Relaxed crystal structures

CuCoF3 (C2/m), relaxed in r2SCAN+U:
{"group": "C2/m", "cell": {"a": 9.242, "b": 5.558, "c": 5.412, "beta": 124.31}, "sites": [["Cu", "4i", 0.2354, 0, 0.7188], ["Co", "2a", 0, 0, 0], ["Co", "2d", 0, 0.5, 0.5], ["F", "4i", 0.2517, 0, 0.0984], ["F", "8j", 0.0779, 0.2452, 0.3307]]}

CuCoF3 (Pmn21), relaxed in r2SCAN+U:
{"group": "Pmn2_1", "cell": {"a": 3.172, "b": 8.456, "c": 4.596}, "sites": [["Co", "2a", 0, 0.1387, 0], ["F", "2a", 0, 0.3035, 0.6938], ["F", "2a", 0, 0.9856, 0.339], ["F", "2a", 0, 0.7357, 0.6799], ["Cu", "2a", 0, 0.5173, 0.6959]]}

CuCoF3 (P-1), relaxed in r2SCAN+U:
{"group": "P-1", "cell": {"a": 3.195, "b": 4.481, "c": 65.377, "alpha": 88.93, "beta": 88.38, "gamma": 90.52}, "sites": [["Cu", "1a", 0, 0, 0], ["Cu", "2i", 0.3808, 0.4903, 0.0361], ["Cu", "2i", 0.7613, 0.9803, 0.0723], ["Cu", "2i", 0.1363, 0.4718, 0.1085], ["Co", "2i", 0.5685, 0.9757, 0.145], ["Co", "2i", 0.0486, 0.4665, 0.1821], ["Co", "2i", 0.5272, 0.956, 0.2193], ["Co", "2i", 0.0055, 0.4458, 0.2565], ["Co", "2i", 0.4839, 0.9354, 0.2936], ["Co", "2i", -0.0378, 0.4251, 0.3308], ["Co", "2i", 0.4404, 0.9146, 0.368], ["Co", "2i", -0.0819, 0.404, 0.4051], ["F", "2i", 0.9659, 0.2779, 0.0217], ["F", "2i", 0.3494, 0.1996, 0.0578], ["F", "2i", 0.412, 0.7813, 0.0144], ["F", "2i", 0.7239, 0.2556, 0.0942], ["F", "2i", 0.7958, 0.703, 0.0505], ["F", "2i", 0.0833, 0.1855, 0.1309], ["F", "2i", 0.1737, 0.7606, 0.0866], ["F", "2i", 0.5559, 0.2686, 0.168], ["F", "2i", 0.5589, 0.6771, 0.1228], ["F", "2i", 0.037, 0.1637, 0.2053], ["F", "2i", 0.057, 0.7741, 0.1593], ["F", "2i", 0.512, 0.2449, 0.2425], ["F", "2i", 0.5418, 0.6655, 0.1962], ["F", "2i", -0.0064, 0.1445, 0.2797], ["F", "2i", 0.0174, 0.7479, 0.2333], ["F", "2i", 0.4686, 0.2232, 0.317], ["F", "2i", 0.499, 0.6468, 0.2704], ["F", "2i", -0.05, 0.1251, 0.3542], ["F", "2i", -0.0259, 0.7262, 0.3075], ["F", "2i", 0.4239, 0.2025, 0.3914], ["F", "2i", 0.4558, 0.6273, 0.3447], ["F", "2i", -0.1002, 0.1287, 0.4302], ["F", "2i", -0.069, 0.7041, 0.3817], ["F", "2i", 0.4154, 0.6159, 0.4188], ["Cu", "2i", 0.0251, 0.3751, 0.4548], ["Cu", "2i", 0.5293, 0.8027, 0.4465], ["Cu", "2i", 0.5029, 0.4792, 0.4813], ["Cu", "2i", 0.0133, 0.884, 0.4742], ["Cu", "1f", 0.5, 0, 0.5]]}

CuCoF3 (P21/m), relaxed in r2SCAN+U:
{"group": "P2_1/m", "cell": {"a": 8.856, "b": 3.111, "c": 4.604, "beta": 103.63}, "sites": [["Co", "2e", 0.1599, 0.25, 0.0597], ["F", "2e", 0.3657, 0.25, 0.3626], ["F", "2e", 0.0585, 0.75, 0.2275], ["F", "2e", 0.7545, 0.25, 0.1472], ["Cu", "2e", 0.5524, 0.25, 0.2237]]}

CuCoF3 (Pmma), relaxed in r2SCAN+U:
{"group": "Pmma", "cell": {"a": 10.601, "b": 3.155, "c": 3.902}, "sites": [["Cu", "2a", 0, 0, 0], ["Co", "2f", 0.25, 0.5, 0.3484], ["F", "2f", 0.25, 0.5, 0.8471], ["F", "4i", 0.1214, 0, 0.3414]]}

CuCoF3 (P-1), relaxed in r2SCAN+U:
{"group": "P-1", "cell": {"a": 5.765, "b": 4.632, "c": 35.008, "alpha": 90.08, "beta": 94.07, "gamma": 89.84}, "sites": [["Cu", "1a", 0, 0, 0], ["Cu", "1e", 0.5, 0.5, 0], ["Cu", "2i", 0.6607, 0.9993, 0.0726], ["Cu", "2i", 0.1606, 0.5004, 0.0726], ["Co", "2i", 0.3538, 1.0007, 0.1465], ["Co", "2i", 0.8538, 0.4988, 0.1466], ["Co", "2i", 0.077, -0.0005, 0.2222], ["Co", "2i", 0.5769, 0.5, 0.2221], ["Co", "2i", 0.799, -0.0006, 0.2976], ["Co", "2i", 0.2997, 0.5006, 0.2976], ["Co", "2i", 0.5224, 0.0024, 0.3732], ["Co", "2i", 0.0226, 0.4975, 0.3729], ["F", "2i", 0.1746, 0.3036, 0.0238], ["F", "2i", 0.6746, 0.1959, 0.0238], ["F", "2i", 0.8446, 0.2919, 0.0963], ["F", "2i", 0.3445, 0.2071, 0.0963], ["F", "2i", 0.4865, 0.6965, 0.0488], ["F", "2i", 0.9865, 0.8038, 0.0488], ["F", "2i", 0.5762, 0.3015, 0.17], ["F", "2i", 0.0761, 0.198, 0.17], ["F", "2i", 0.1366, 0.6909, 0.1229], ["F", "2i", 0.6368, 0.8087, 0.1229], ["F", "2i", 0.2994, 0.3006, 0.2453], ["F", "2i", 0.7993, 0.1991, 0.2453], ["F", "2i", 0.8544, 0.6995, 0.1988], ["F", "2i", 0.3545, 0.8002, 0.1987], ["F", "2i", 0.0225, 0.2994, 0.3206], ["F", "2i", 0.5215, 0.1996, 0.3208], ["F", "2i", 0.5763, 0.6997, 0.2744], ["F", "2i", 0.0766, 0.8, 0.2745], ["F", "2i", 0.7504, 0.2941, 0.3966], ["F", "2i", 0.2509, 0.2051, 0.3971], ["F", "2i", 0.3004, 0.7004, 0.3501], ["F", "2i", 0.798, 0.7985, 0.3498], ["F", "2i", 0.0329, 0.6971, 0.4245], ["F", "2i", 0.5374, 0.8071, 0.4262], ["Cu", "2i", 0.2137, 0.0246, 0.4503], ["Cu", "2i", 0.3387, 0.4818, 0.4791], ["Cu", "2i", 0.6431, 0.0151, 0.4783], ["Cu", "2i", 0.7472, 0.4791, 0.4503], ["Cu", "2i", 0.0016, 0.7511, 0.4997]]}

CuCoF3 (P-1), relaxed in r2SCAN+U:
{"group": "P-1", "cell": {"a": 6.425, "b": 4.555, "c": 32.219, "alpha": 85.73, "beta": 89.36, "gamma": 90.69}, "sites": [["Cu", "1a", 0, 0, 0], ["Cu", "1d", 0.5, 0, 0], ["Cu", "2i", 0.1957, 0.4633, 0.0727], ["Cu", "2i", 0.6957, 0.4633, 0.0727], ["Co", "2i", 0.4191, 0.9383, 0.1457], ["Co", "2i", 0.9191, 0.9383, 0.1457], ["Co", "2i", 0.1654, 0.4003, 0.22], ["Co", "2i", 0.6653, 0.4003, 0.22], ["Co", "2i", 0.4107, 0.8613, 0.2944], ["Co", "2i", 0.9109, 0.8602, 0.2944], ["Co", "2i", 0.1537, 0.321, 0.3688], ["Co", "2i", 0.6567, 0.3204, 0.3685], ["F", "2i", 0.9873, 0.2645, 0.0432], ["F", "2i", 0.4873, 0.2645, 0.0432], ["F", "2i", 0.1748, 0.1539, 0.117], ["F", "2i", 0.6747, 0.1539, 0.117], ["F", "2i", 0.2079, 0.7754, 0.0296], ["F", "2i", 0.7079, 0.7754, 0.0296], ["F", "2i", 0.4166, 0.2184, 0.1912], ["F", "2i", 0.9166, 0.2185, 0.1912], ["F", "2i", 0.4097, 0.6507, 0.1021], ["F", "2i", 0.9097, 0.6507, 0.1021], ["F", "2i", 0.1632, 0.075, 0.2659], ["F", "2i", 0.6636, 0.0753, 0.266], ["F", "2i", 0.1654, 0.7308, 0.175], ["F", "2i", 0.6654, 0.7308, 0.175], ["F", "2i", 0.4051, 0.1378, 0.3405], ["F", "2i", 0.9061, 0.1381, 0.3404], ["F", "2i", 0.4145, 0.5831, 0.2488], ["F", "2i", 0.9144, 0.5828, 0.2488], ["F", "2i", 0.1332, 0.0433, 0.4204], ["F", "2i", 0.6422, 0.0352, 0.4191], ["F", "2i", 0.1587, 0.6465, 0.3229], ["F", "2i", 0.6582, 0.6465, 0.3229], ["F", "2i", 0.4049, 0.5064, 0.3976], ["F", "2i", 0.9059, 0.5268, 0.3964], ["Cu", "2i", 0.0981, 0.1799, 0.4778], ["Cu", "2i", 0.4539, 0.3652, 0.455], ["Cu", "2i", 0.5979, 0.8512, 0.476], ["Cu", "2i", 0.755, 0.3433, 0.5], ["Cu", "2i", 0.9511, 0.6877, 0.4507]]}

CuF (Cmcm), relaxed in r2SCAN+U:
{"group": "Cmcm", "cell": {"a": 2.836, "b": 4.953, "c": 6.916}, "sites": [["Cu", "4a", 0, 0, 0], ["F", "4c", 0, 0.1305, 0.25]]}

CuCoF3 (P21/c), relaxed in r2SCAN+U:
{"group": "P2_1/c", "cell": {"a": 26.496, "b": 4.67, "c": 5.632, "beta": 96.09}, "sites": [["Cu", "4e", 0.0167, 0.134, 0.3279], ["Cu", "4e", 0.0516, 0.6261, 0.4859], ["Cu", "4e", 0.1498, 0.0094, 0.4514], ["Co", "4e", 0.2484, 0.5005, 0.6628], ["Co", "4e", 0.3491, 0.0003, 0.8985], ["Co", "4e", 0.4497, 0.0001, 0.6328], ["F", "4e", 0.0881, 0.2274, 0.4656], ["F", "4e", 0.1103, 0.748, 0.7437], ["F", "4e", 0.1845, 0.2285, 0.1607], ["F", "4e", 0.2141, 0.7069, 0.9304], ["F", "4e", 0.2812, 0.2093, 0.8969], ["F", "4e", 0.3166, 0.7093, 0.6658], ["F", "4e", 0.381, 0.2055, 0.6288], ["F", "4e", 0.4179, 0.7047, 0.4033], ["F", "4e", 0.4814, 0.2035, 0.3617]]}
